Relaxed structures from a DFT study of Mg on Al's site at the intrinsic stacking fault on (111) in AlSb (F-43m)

They can include metastable forms, forms that only their symmetry keeps from distorting, and reference structures, such as a clean host or a free molecule. Many lattices were held, and may come from another functional. Learned potentials proposed many of the starting structures, and made any amorphous part.

A periodic cell with the fault and a point defect at one site (95 Al, 1 Mg and 96 Sb atoms, charge -1), relaxed in r2SCAN:
192
Lattice="13.1117 -7.5701 0 0 15.1401 0 0 0 28.5801" pbc="T T T"
Sb 10.934 -3.791 2.65
Sb 4.36 -0.003 2.65
Sb 2.177 3.779 2.65
Sb 10.928 3.796 2.649
Sb 8.751 7.567 2.65
Sb 2.183 11.366 2.65
Sb 6.555 -3.784 2.656
Sb 0 0 2.744
Sb 8.741 0 2.66
Sb 6.557 3.786 2.655
Sb 0 7.569 2.655
Sb 4.371 7.571 2.66
Al 8.746 -5.049 3.536
Al 6.547 -1.257 3.54
Al 10.927 -1.27 3.54
Al 4.366 2.521 3.536
Al 8.749 2.529 3.54
Al 2.185 6.299 3.54
Al 6.564 6.313 3.54
Al 0 10.099 3.536
Al 4.362 10.099 3.54
Al 2.171 -1.253 3.575
Al 0 2.507 3.575
Al 10.941 6.317 3.575
Sb 8.743 -5.047 6.22
Sb 6.556 -1.264 6.223
Sb 10.928 -1.26 6.223
Sb 4.369 2.523 6.22
Sb 8.739 2.524 6.223
Sb 2.184 6.31 6.223
Sb 6.556 6.307 6.223
Sb 0 10.096 6.22
Sb 4.372 10.095 6.223
Sb 2.201 -1.271 6.251
Sb 0 2.543 6.251
Sb 10.91 6.299 6.251
Al 10.928 -6.309 7.117
Al 4.38 -2.529 7.132
Al 8.743 -2.524 7.11
Al 2.184 1.261 7.117
Al 6.555 1.261 7.11
Al 10.927 1.264 7.11
Al 4.369 5.046 7.11
Al 8.732 5.041 7.132
Al 0 5.058 7.132
Al 2.186 8.834 7.11
Al 6.557 8.831 7.11
Al 0 12.619 7.117
Sb 10.925 -6.307 9.796
Sb 4.377 -2.527 9.807
Sb 8.742 -2.523 9.79
Sb 2.187 1.263 9.796
Sb 6.555 1.262 9.79
Sb 10.926 1.262 9.79
Sb 4.37 5.047 9.79
Sb 8.735 5.043 9.807
Sb 0 5.055 9.807
Sb 2.185 8.833 9.79
Sb 6.556 8.832 9.79
Sb 0 12.616 9.796
Al 6.562 -3.788 10.697
Al 10.926 -3.784 10.692
Al 0 0 10.691
Al 4.372 0.001 10.692
Al 8.741 0 10.688
Al 2.186 3.786 10.692
Al 6.55 3.782 10.697
Al 10.926 3.784 10.692
Al 0 7.577 10.697
Al 4.371 7.57 10.688
Al 8.74 7.571 10.692
Al 2.186 11.354 10.692
Sb 6.558 -3.786 13.384
Sb 10.925 -3.785 13.38
Sb 0 0 13.379
Sb 4.371 0.002 13.38
Sb 8.741 0 13.377
Sb 2.187 3.785 13.38
Sb 6.553 3.784 13.384
Sb 10.927 3.784 13.38
Sb 0 7.573 13.384
Sb 4.37 7.57 13.378
Sb 8.741 7.572 13.38
Sb 2.184 11.354 13.38
Al 10.926 -6.308 14.283
Al 4.369 -2.523 14.277
Al 8.742 -2.522 14.284
Al 2.185 1.262 14.283
Al 6.556 1.26 14.284
Al 10.924 1.262 14.284
Al 0 5.046 14.277
Al 4.369 5.048 14.284
Al 8.742 5.047 14.277
Al 2.187 8.832 14.284
Al 6.555 8.83 14.284
Al 0 12.617 14.283
Sb 10.927 -6.308 16.968
Sb 4.368 -2.521 16.961
Sb 8.742 -2.522 16.969
Sb 2.185 1.262 16.968
Sb 6.557 1.262 16.969
Sb 10.926 1.262 16.969
Sb 0 5.044 16.961
Sb 4.371 5.048 16.969
Sb 8.744 5.049 16.961
Sb 2.186 8.832 16.969
Sb 6.556 8.832 16.969
Sb 0 12.618 16.968
Al 6.551 -3.781 17.859
Al 10.928 -3.784 17.865
Al 0 0.001 17.87
Al 4.37 0 17.865
Al 8.742 0.001 17.869
Al 2.185 3.786 17.865
Al 6.561 3.789 17.859
Al 10.927 3.787 17.865
Al 0 7.565 17.858
Al 4.371 7.571 17.869
Al 8.742 7.57 17.865
Al 2.186 11.357 17.865
Sb 6.545 -3.778 20.528
Sb 10.927 -3.787 20.536
Sb 0 0.001 20.542
Sb 4.368 0.001 20.536
Sb 8.741 0.001 20.541
Sb 2.184 3.783 20.536
Sb 6.566 3.791 20.528
Sb 10.928 3.788 20.536
Sb 0 7.559 20.527
Sb 4.371 7.571 20.541
Sb 8.744 7.571 20.536
Sb 2.183 11.358 20.536
Al 8.73 -5.039 21.415
Al 2.184 -1.26 21.444
Al 6.552 -1.258 21.434
Al 10.926 -1.265 21.434
Al 0 2.523 21.444
Al 4.382 2.531 21.415
Al 8.746 2.526 21.434
Al 2.186 6.305 21.434
Al 6.559 6.312 21.434
Al 10.927 6.31 21.444
Al 0 10.081 21.415
Al 4.366 10.096 21.434
Sb 8.725 -5.037 24.078
Sb 2.176 -1.256 24.114
Sb 6.549 -1.257 24.107
Sb 10.926 -1.268 24.106
Sb 0 2.514 24.114
Sb 4.386 2.533 24.078
Sb 8.747 2.527 24.106
Sb 2.186 6.302 24.106
Sb 6.562 6.313 24.107
Sb 10.935 6.314 24.114
Sb 0 10.076 24.078
Sb 4.364 10.098 24.107
Al 10.898 -6.291 25.003
Al 4.361 -2.517 25.005
Al 8.734 -2.523 24.997
Al 2.214 1.279 25.003
Al 6.559 1.269 24.997
Al 10.93 1.256 24.997
Al 0 5.037 25.005
Al 4.378 5.047 24.997
Al 8.751 5.053 25.005
Al 2.181 8.826 24.997
Al 6.552 8.839 24.997
Al 0 12.584 25.004
Sb 10.863 -6.271 27.642
Sb 2.249 1.299 27.643
Sb 0 12.544 27.643
Sb 4.356 -2.514 27.679
Sb 8.722 -2.507 27.672
Sb 10.923 1.238 27.672
Sb 6.578 1.271 27.672
Sb -0.001 5.03 27.679
Sb 4.389 5.062 27.672
Sb 8.756 5.056 27.679
Sb 2.189 8.809 27.672
Sb 6.533 8.841 27.672
Al 10.897 -3.79 28.541
Al 4.381 0.028 28.541
Al 2.214 3.781 28.541
Al 10.945 3.763 28.541
Al 8.731 7.599 28.541
Al 2.166 11.333 28.541
Al 6.542 -3.776 28.554
Mg 0.001 0 28.564
Al 8.741 0.001 28.559
Al 6.57 3.794 28.554
Al 0 7.554 28.554
Al 4.37 7.571 28.559
